Relaxed surfaces of ZrCRu3 (Pm-3m)

Miller indices refer to the conventional cell with roughly a = 4.1 Å. A slab's termination, or an adsorbate's site, needn't be the most stable one. Unless it was free, the lattice is the bulk crystal's, which may come from another functional.

A (100) slab (2 C, 6 Ru and 2 Zr atoms), relaxed in RPBE with the first 5 atoms held:
10
Lattice="4.1103 0 0 0 4.1103 0 0 0 21.1655" pbc="T T F"
Ru 2.055 0 9.555
Ru 0 2.055 9.555
C 2.055 2.055 9.555
Zr 0 0 11.61
Ru 2.055 2.055 11.61
Ru 2.055 2.055 7.594
Zr 0 0 7.658
Ru 2.055 0 13.506
Ru 0 2.055 13.506
C 2.055 2.055 13.738

A (100) slab (2 C, 6 Ru and 2 Zr atoms), relaxed in RPBE with the first 5 atoms held:
10
Lattice="4.1103 0 0 0 4.1103 0 0 0 21.1655" pbc="T T F"
Ru 2.055 2.055 6.344
Zr 0 0 6.408
Ru 2.055 0 8.305
Ru 0 2.055 8.305
C 2.055 2.055 8.305
Ru 2.055 2.055 10.381
Zr 0 0 10.478
Ru 2.055 0 12.304
Ru 0 2.055 12.304
C 2.055 2.055 12.526

A (100) slab (2 C, 6 Ru and 2 Zr atoms), relaxed in RPBE with the first 5 atoms held:
10
Lattice="4.1103 0 0 0 4.1103 0 0 0 21.1655" pbc="T T F"
C 2.055 2.055 6.177
Ru 2.055 0 6.41
Ru 0 2.055 6.41
Zr 0 0 8.305
Ru 2.055 2.055 8.305
Ru 2.055 0 10.439
Ru 0 2.055 10.439
C 2.055 2.055 10.379
Zr 0 0 12.314
Ru 2.055 2.055 12.358

A (100) slab with N added as an adsorbate (4 C, 1 N, 12 Ru and 4 Zr atoms), relaxed in RPBE with the first 10 atoms held:
21
Lattice="4.1103 4.1103 0 -4.1103 4.1103 0 0 0 21.1655" pbc="T T F"
C -2.055 2.055 6.177
C 2.055 2.055 6.177
Ru 0 2.055 6.41
Ru -2.055 4.11 6.41
Ru 2.055 4.11 6.41
Ru 0 6.165 6.41
Zr 0 0 8.305
Ru -2.055 2.055 8.305
Ru 2.055 2.055 8.305
Zr 0 4.11 8.305
C -2.055 2.066 10.371
Ru 2.055 4.11 10.359
C -2.055 6.155 10.371
Ru 0 2.055 10.455
Ru -2.054 4.11 10.471
Ru 0 6.166 10.455
Ru 2.055 2.237 12.342
Ru 2.055 5.984 12.342
Zr -4.049 4.11 12.473
Zr -0.061 4.11 12.471
N 2.053 4.11 13.226
